Relaxed structures from a DFT study of interstitial B at the perfect 60° dislocation in Si (Fd-3m)

They can include metastable forms and reference structures, such as a clean host or a free molecule. Learned potentials proposed many of the starting structures, and made any amorphous part.

The defect in the dipole's cell (BSi576, charge -1), relaxed in r2SCAN:
577
Lattice="18.2425 -18.9558 -1.0481 21.6862 18.9558 0.6063 0 0 15.3992" pbc="T T T"
Si 26.089 0.45 -0.267
Si 23.921 -0.399 -0.226
Si 17.629 -2.757 -0.07
Si 19.833 -16.2 0.022
Si 22.116 -15.403 0.029
Si 20.047 -6.72 0.048
Si 22.258 -5.924 0.04
Si 15.479 -3.591 0.004
Si 22.104 -3.557 -0.046
Si 24.313 -2.747 -0.034
Si 15.481 -15.422 0.078
Si 15.637 -13.073 0.15
Si 22.278 -13.034 0.075
Si 24.551 -12.272 0.11
Si 17.843 -12.246 0.096
Si 17.89 -9.887 0.113
Si 24.594 -9.878 0.103
Si 20.1 -9.083 0.082
Si 26.838 -6.652 0.105
Si 15.643 -5.942 0.089
Si 29.079 -3.304 0.102
Si 11.295 -3.177 0.146
Si 13.545 -9.135 0.188
Si 26.849 -9.077 0.157
Si 13.502 -6.82 0.152
Si 29.089 -5.756 0.162
Si 31.519 -2.609 0.343
Si 10.892 -0.928 0.33
Si 11.348 -9.862 0.363
Si 9.123 -6.142 0.492
Si 38.798 -0.417 0.518
Si 34.477 0.429 0.516
Si 6.906 -6.776 0.62
Si 9.14 -3.856 0.592
Si 32.203 -0.307 0.569
Si 4.987 -2.752 0.762
Si 34.945 2.754 0.758
Si 33.035 6.793 0.916
Si 5.433 -0.416 0.974
Si 7.708 0.309 1.04
Si 1.149 0.413 0.979
Si 30.803 3.972 1.039
Si 8.404 2.618 1.132
Si 30.808 6.233 1.1
Si 28.595 9.878 1.168
Si 28.694 3.12 1.323
Si 10.846 3.29 1.334
Si 10.845 5.744 1.287
Si 13.099 6.638 1.346
Si 26.486 6.738 1.264
Si 13.087 9.065 1.297
Si 26.419 9.076 1.273
Si 15.334 9.896 1.345
Si 15.362 12.306 1.328
Si 24.302 13.062 1.345
Si 29.272 0.899 1.396
Si 24.494 3.569 1.437
Si 17.685 5.915 1.414
Si 24.319 5.921 1.373
Si 19.898 6.712 1.412
Si 19.839 9.077 1.386
Si 22.053 9.875 1.365
Si 22.093 12.236 1.388
Si 17.645 13.047 1.392
Si 17.792 15.421 1.429
Si 24.452 15.415 1.418
Si 15.632 2.728 1.48
Si 22.338 2.743 1.505
Si 17.841 3.55 1.494
Si 20.095 16.198 1.465
Si 16.118 0.391 1.648
Si 13.979 -0.454 1.667
Si 20.567 -0.409 1.693
Si 27.298 -0.282 1.695
Si 22.755 0.4 1.676
Si 18.756 -3.563 1.872
Si 25.55 -3.495 1.921
Si 14.376 -2.804 1.923
Si 20.94 -2.759 1.854
Si 16.518 -16.234 1.981
Si 18.757 -15.4 1.954
Si 18.93 -13.038 2.01
Si 21.169 -12.238 1.999
Si 21.22 -9.869 2.006
Si 16.8 -9.09 2.044
Si 23.458 -9.079 2.017
Si 16.739 -6.738 2.014
Si 23.421 -6.698 1.976
Si 18.922 -5.924 1.964
Si 25.657 -5.881 2.007
Si 27.797 -2.613 1.972
Si 14.59 -12.247 2.088
Si 14.618 -9.913 2.108
Si 27.976 -9.922 2.1
Si 30.225 -6.618 2.114
Si 12.434 -6.182 2.131
Si 12.363 -3.901 2.05
Si 32.513 -5.874 2.23
Si 10.237 -9.153 2.327
Si 32.631 -3.488 2.262
Si 34.975 -2.753 2.34
Si 10.229 -6.855 2.379
Si 35.483 -0.42 2.435
Si 37.76 0.384 2.458
Si 31.319 0.705 2.51
Si 5.862 -5.968 2.571
Si 8.12 -2.951 2.552
Si 5.933 -3.64 2.659
Si 33.993 3.641 2.715
Si 10.846 -0.894 2.775
Si 31.8 2.976 2.845
Si 34.074 5.966 2.807
Si 2.188 -0.4 2.904
Si 4.477 0.404 2.942
Si 8.567 -0.669 2.96
Si 4.958 2.74 3
Si 7.304 3.463 3.061
Si 7.424 5.855 3.091
Si 29.707 6.878 3.056
Si 29.69 9.169 3.082
Si 27.552 6.052 3.225
Si 9.712 6.598 3.189
Si 11.963 9.904 3.205
Si 25.326 9.903 3.196
Si 25.347 12.237 3.246
Si 12.155 2.626 3.313
Si 27.642 3.731 3.308
Si 14.292 5.879 3.29
Si 21.021 5.916 3.341
Si 16.524 6.702 3.32
Si 23.209 6.721 3.298
Si 16.479 9.085 3.279
Si 23.144 9.076 3.282
Si 18.718 9.871 3.306
Si 18.759 12.243 3.315
Si 21.005 13.033 3.321
Si 19.009 2.753 3.438
Si 25.567 2.788 3.394
Si 14.403 3.497 3.369
Si 21.197 3.556 3.415
Si 21.172 15.395 3.38
Si 23.422 16.219 3.368
Si 12.693 0.308 3.495
Si 17.233 -0.419 3.61
Si 23.946 -0.39 3.632
Si 19.4 0.404 3.59
Si 26.122 0.475 3.606
Si 15.488 -3.597 3.849
Si 22.11 -3.552 3.798
Si 17.634 -2.763 3.785
Si 24.325 -2.74 3.812
Si 19.82 -16.199 3.87
Si 15.484 -15.428 3.927
Si 22.104 -15.396 3.875
Si 22.273 -13.03 3.922
Si 17.847 -12.249 3.947
Si 24.594 -9.875 3.95
Si 20.103 -9.083 3.93
Si 20.05 -6.718 3.892
Si 15.64 -5.952 3.943
Si 22.263 -5.921 3.886
Si 11.218 -2.993 3.86
Si 15.639 -13.073 3.992
Si 24.547 -12.268 3.955
Si 17.892 -9.888 3.961
Si 26.85 -9.076 4.004
Si 26.84 -6.65 3.955
Si 29.093 -5.764 4.014
Si 29.089 -3.312 3.958
Si 13.546 -9.176 4.066
Si 13.512 -6.866 4.057
Si 11.341 -9.896 4.218
Si 31.525 -2.649 4.189
Si 9.133 -6.091 4.331
Si 9.133 -3.793 4.417
Si 38.793 -0.427 4.374
Si 32.171 -0.336 4.367
Si 34.468 0.407 4.376
Si 6.92 -6.754 4.474
Si 5.006 -2.748 4.627
Si 34.948 2.741 4.601
Si 1.127 0.415 4.822
Si 30.834 3.792 4.843
Si 33.024 6.753 4.767
Si 5.535 -0.425 4.862
Si 30.814 6.089 4.916
Si 7.88 0.288 4.977
Si 8.438 2.624 4.993
Si 28.603 9.892 5.035
Si 10.852 5.746 5.141
Si 26.43 6.864 5.114
Si 13.091 9.06 5.15
Si 26.394 9.171 5.122
Si 28.724 2.992 5.25
Si 10.863 3.297 5.193
Si 24.306 5.941 5.227
Si 13.103 6.636 5.197
Si 19.834 9.08 5.235
Si 15.349 9.854 5.206
Si 22.05 9.878 5.214
Si 15.393 12.239 5.201
Si 22.089 12.24 5.24
Si 24.305 13.051 5.198
Si 15.62 2.728 5.325
Si 17.835 3.549 5.341
Si 24.462 3.584 5.309
Si 17.678 5.919 5.264
Si 19.893 6.712 5.262
Si 17.661 13.019 5.254
Si 17.826 15.387 5.307
Si 24.463 15.409 5.276
Si 20.109 16.186 5.323
Si 22.311 2.756 5.36
Si 13.849 -0.5 5.488
Si 20.557 -0.41 5.526
Si 16.016 0.379 5.479
Si 22.722 0.411 5.502
Si 27.235 -0.334 5.612
Si 18.759 -3.569 5.722
Si 20.94 -2.759 5.699
Si 16.512 -16.231 5.839
Si 18.755 -15.403 5.81
Si 23.413 -6.707 5.825
Si 18.927 -5.928 5.813
Si 12.29 -3.735 5.812
Si 25.534 -3.512 5.771
Si 14.377 -2.809 5.76
Si 27.781 -2.648 5.826
Si 18.928 -13.042 5.863
Si 14.597 -12.275 5.941
Si 21.167 -12.242 5.852
Si 21.217 -9.874 5.856
Si 27.975 -9.922 5.949
Si 16.8 -9.094 5.893
Si 23.455 -9.087 5.867
Si 16.745 -6.74 5.863
Si 12.384 -6.06 5.946
Si 25.647 -5.895 5.859
Si 14.629 -9.949 5.967
Si 30.226 -6.624 5.967
Si 32.521 -5.904 6.07
Si 32.647 -3.532 6.097
Si 10.24 -9.141 6.164
Si 10.218 -6.839 6.216
Si 34.981 -2.761 6.192
Si 35.487 -0.424 6.296
Si 37.766 0.384 6.315
Si 31.373 0.636 6.297
Si 29.077 0.887 6.302
Si 5.874 -5.949 6.423
Si 8.181 -2.948 6.425
Si 5.975 -3.621 6.521
Si 34.007 3.619 6.569
Si 2.168 -0.401 6.731
Si 4.437 0.415 6.749
Si 31.827 2.906 6.708
Si 34.077 5.947 6.658
Si 4.953 2.746 6.839
Si 8.769 -0.725 6.918
Si 7.302 3.477 6.899
Si 7.421 5.864 6.934
Si 29.741 6.798 6.892
Si 29.715 9.113 6.918
Si 27.511 6.178 7.035
Si 9.711 6.601 7.037
Si 27.596 3.9 7.062
Si 14.29 5.869 7.144
Si 23.14 9.085 7.136
Si 11.963 9.9 7.056
Si 25.322 9.916 7.078
Si 25.355 12.251 7.112
Si 12.159 2.593 7.173
Si 25.583 2.791 7.23
Si 14.402 3.484 7.223
Si 21.016 5.92 7.194
Si 16.523 6.694 7.183
Si 23.202 6.73 7.154
Si 16.479 9.076 7.151
Si 18.719 9.863 7.166
Si 18.76 12.233 7.184
Si 21.002 13.027 7.179
Si 21.167 15.389 7.243
Si 23.411 16.215 7.216
Si 18.998 2.753 7.289
Si 21.182 3.558 7.273
Si 17.221 -0.417 7.427
Si 12.758 0.279 7.419
Si 19.395 0.403 7.422
Si 25.949 0.432 7.443
Si 23.81 -0.404 7.472
Si 22.096 -3.562 7.644
Si 17.625 -2.76 7.628
Si 19.83 -16.203 7.72
Si 22.113 -15.404 7.727
Si 20.044 -6.724 7.744
Si 22.253 -5.928 7.736
Si 15.476 -3.596 7.702
Si 24.3 -2.742 7.654
Si 15.474 -15.432 7.79
Si 22.276 -13.036 7.773
Si 17.841 -12.251 7.798
Si 24.549 -12.275 7.808
Si 17.888 -9.891 7.812
Si 24.592 -9.881 7.801
Si 20.098 -9.087 7.78
Si 26.835 -6.658 7.805
Si 15.638 -5.949 7.787
Si 29.08 -3.32 7.808
Si 11.296 -3.176 7.845
Si 15.634 -13.08 7.854
Si 13.538 -9.151 7.885
Si 26.847 -9.082 7.855
Si 13.497 -6.832 7.85
Si 29.086 -5.77 7.865
Si 31.53 -2.701 7.998
Si 10.895 -0.927 8.029
Si 11.337 -9.882 8.058
Si 9.125 -6.139 8.191
Si 32.216 -0.428 8.157
Si 38.813 -0.424 8.231
Si 34.478 0.394 8.246
Si 6.911 -6.783 8.312
Si 9.141 -3.854 8.291
Si 4.983 -2.745 8.463
Si 34.936 2.735 8.474
Si 33.029 6.768 8.604
Si 5.432 -0.411 8.673
Si 7.708 0.309 8.739
Si 1.158 0.408 8.682
Si 28.959 0.942 8.708
Si 30.879 3.694 8.742
Si 8.404 2.617 8.831
Si 30.85 6.021 8.779
Si 28.6 9.867 8.856
Si 28.652 3.187 8.965
Si 10.847 3.287 9.033
Si 10.845 5.74 8.986
Si 13.099 6.632 9.046
Si 26.44 6.824 9.008
Si 13.088 9.056 9.001
Si 26.397 9.138 8.995
Si 24.466 3.578 9.146
Si 17.682 5.916 9.12
Si 24.302 5.933 9.077
Si 19.895 6.712 9.118
Si 19.836 9.076 9.093
Si 15.34 9.875 9.071
Si 22.049 9.877 9.071
Si 22.09 12.237 9.094
Si 15.371 12.275 9.082
Si 17.651 13.031 9.114
Si 24.299 13.06 9.053
Si 24.451 15.413 9.123
Si 15.63 2.727 9.182
Si 22.313 2.75 9.209
Si 17.839 3.55 9.199
Si 17.802 15.402 9.182
Si 20.101 16.192 9.185
Si 16.122 0.39 9.35
Si 13.982 -0.456 9.368
Si 20.527 -0.413 9.395
Si 27.152 -0.312 9.389
Si 22.697 0.404 9.386
Si 20.935 -2.761 9.549
Si 18.753 -3.567 9.569
Si 25.523 -3.507 9.606
Si 14.377 -2.807 9.623
Si 16.523 -16.226 9.69
Si 18.761 -15.398 9.655
Si 18.931 -13.037 9.711
Si 21.168 -12.24 9.699
Si 21.216 -9.872 9.705
Si 16.795 -9.094 9.742
Si 23.452 -9.087 9.715
Si 16.736 -6.741 9.712
Si 23.409 -6.708 9.671
Si 18.919 -5.927 9.662
Si 25.639 -5.895 9.702
Si 12.363 -3.905 9.748
Si 27.757 -2.631 9.663
Si 14.578 -12.255 9.789
Si 14.611 -9.919 9.807
Si 27.971 -9.93 9.799
Si 30.211 -6.631 9.822
Si 12.434 -6.187 9.829
Si 30.902 0.338 9.884
Si 10.238 -9.162 10.022
Si 32.486 -5.836 9.954
Si 32.544 -3.432 10.016
Si 10.229 -6.862 10.076
Si 34.928 -2.742 10.061
Si 35.5 -0.422 10.153
Si 37.77 0.39 10.161
Si 5.863 -5.965 10.26
Si 8.122 -2.95 10.251
Si 5.935 -3.638 10.353
Si 33.967 3.634 10.425
Si 10.847 -0.895 10.474
Si 34.055 5.958 10.504
Si 2.193 -0.402 10.608
Si 4.48 0.404 10.644
Si 8.569 -0.669 10.66
Si 4.957 2.74 10.699
Si 31.808 2.807 10.718
Si 29.731 6.821 10.702
Si 29.703 9.124 10.747
Si 7.304 3.461 10.759
Si 7.422 5.851 10.789
Si 27.554 6.063 10.907
Si 9.711 6.593 10.887
Si 11.96 9.896 10.904
Si 25.321 9.914 10.931
Si 12.155 2.625 11.014
Si 27.648 3.75 10.965
Si 14.291 5.878 10.993
Si 21.018 5.916 11.049
Si 16.524 6.698 11.033
Si 23.205 6.723 11.007
Si 16.479 9.08 11.002
Si 23.142 9.077 10.988
Si 18.719 9.866 11.018
Si 18.762 12.236 11.034
Si 25.346 12.245 10.963
Si 21.006 13.03 11.031
Si 19.005 2.75 11.144
Si 25.574 2.787 11.077
Si 14.403 3.495 11.071
Si 21.191 3.556 11.125
Si 21.178 15.392 11.095
Si 23.425 16.217 11.077
Si 12.695 0.307 11.196
Si 17.232 -0.42 11.32
Si 23.893 -0.399 11.326
Si 19.398 0.402 11.307
Si 26.049 0.46 11.311
Si 15.49 -3.598 11.549
Si 22.104 -3.556 11.495
Si 17.636 -2.764 11.487
Si 24.315 -2.745 11.508
Si 19.823 -16.199 11.569
Si 15.529 -15.357 11.633
Si 22.104 -15.401 11.575
Si 22.268 -13.037 11.622
Si 17.861 -12.225 11.648
Si 24.578 -9.894 11.649
Si 20.106 -9.076 11.63
Si 20.049 -6.715 11.592
Si 15.64 -5.953 11.644
Si 22.26 -5.923 11.585
Si 28.973 -3.428 11.64
Si 11.219 -2.996 11.558
Si 15.657 -13.025 11.697
Si 24.539 -12.281 11.655
Si 17.898 -9.873 11.661
Si 26.827 -9.107 11.702
Si 26.798 -6.699 11.651
Si 29.026 -5.831 11.709
B 30.772 -0.52 11.66
Si 13.544 -9.175 11.767
Si 13.512 -6.866 11.757
Si 31.207 -2.492 11.801
Si 11.341 -9.897 11.918
Si 9.135 -6.097 12.028
Si 34.539 0.575 12.041
Si 32.211 0.842 12.031
Si 9.134 -3.798 12.115
Si 38.796 -0.424 12.076
Si 6.922 -6.761 12.152
Si 5.011 -2.75 12.326
Si 35.016 2.847 12.319
Si 1.128 0.417 12.523
Si 33.012 6.753 12.468
Si 5.537 -0.425 12.564
Si 30.816 3.867 12.556
Si 30.789 6.145 12.629
Si 7.881 0.288 12.678
Si 8.438 2.624 12.693
Si 28.809 2.804 12.731
Si 28.607 9.886 12.697
Si 10.851 5.747 12.842
Si 26.463 6.814 12.834
Si 26.411 9.134 12.834
Si 29.442 0.475 12.856
Si 10.862 3.297 12.893
Si 24.319 5.932 12.924
Si 13.101 6.638 12.898
Si 13.087 9.063 12.852
Si 19.838 9.075 12.942
Si 15.337 9.879 12.915
Si 22.053 9.874 12.921
Si 22.095 12.236 12.944
Si 15.37 12.28 12.916
Si 24.308 13.056 12.91
Si 15.62 2.727 13.029
Si 17.836 3.543 13.048
Si 24.478 3.576 13.001
Si 17.68 5.912 12.97
Si 19.894 6.708 12.969
Si 17.648 13.034 12.957
Si 17.802 15.404 13.011
Si 24.469 15.412 12.984
Si 20.095 16.192 13.025
Si 22.326 2.748 13.061
Si 13.848 -0.501 13.191
Si 20.571 -0.412 13.244
Si 27.279 -0.334 13.241
Si 16.015 0.378 13.185
Si 22.743 0.404 13.227
Si 18.762 -3.57 13.425
Si 20.945 -2.762 13.403
Si 16.526 -16.22 13.534
Si 18.765 -15.399 13.51
Si 23.404 -6.715 13.527
Si 18.927 -5.93 13.514
Si 12.29 -3.735 13.512
Si 25.512 -3.53 13.477
Si 14.378 -2.809 13.461
Si 27.738 -2.668 13.516
Si 18.931 -13.037 13.563
Si 14.566 -12.287 13.646
Si 21.169 -12.242 13.553
Si 21.214 -9.875 13.557
Si 27.972 -9.92 13.649
Si 16.793 -9.1 13.595
Si 23.45 -9.093 13.568
Si 16.743 -6.743 13.565
Si 12.384 -6.06 13.645
Si 25.634 -5.909 13.558
Si 14.617 -9.956 13.67
Si 30.212 -6.613 13.657
Si 32.476 -5.78 13.743
Si 32.523 -3.341 13.72
Si 10.237 -9.144 13.865
Si 10.218 -6.842 13.917
Si 34.919 -2.703 13.857
Si 35.46 -0.377 13.959
Si 37.752 0.399 14
Si 5.881 -5.961 14.115
Si 8.183 -2.951 14.124
Si 5.979 -3.63 14.217
Si 33.911 3.579 14.284
Si 2.167 -0.396 14.432
Si 34.036 5.918 14.364
Si 4.438 0.413 14.451
Si 4.955 2.745 14.54
Si 31.665 2.978 14.501
Si 8.768 -0.727 14.618
Si 7.302 3.477 14.6
Si 7.42 5.863 14.635
Si 29.713 6.873 14.577
Si 29.69 9.167 14.609
Si 27.719 3.655 14.687
Si 27.577 5.991 14.7
Si 9.71 6.603 14.738
Si 30.601 0.888 14.815
Si 14.288 5.871 14.845
Si 16.476 9.079 14.843
Si 23.15 9.077 14.836
Si 11.961 9.909 14.755
Si 25.337 9.898 14.778
Si 25.364 12.238 14.813
Si 12.157 2.594 14.873
Si 25.612 2.777 14.915
Si 14.399 3.486 14.924
Si 21.027 5.914 14.895
Si 16.52 6.695 14.88
Si 23.215 6.721 14.853
Si 18.716 9.866 14.863
Si 18.759 12.236 14.875
Si 21.002 13.029 14.875
Si 21.169 15.391 14.934
Si 23.411 16.222 14.914
Si 19.01 2.749 14.991
Si 21.197 3.552 14.973
Si 17.228 -0.415 15.132
Si 12.754 0.279 15.119
Si 19.405 0.401 15.132
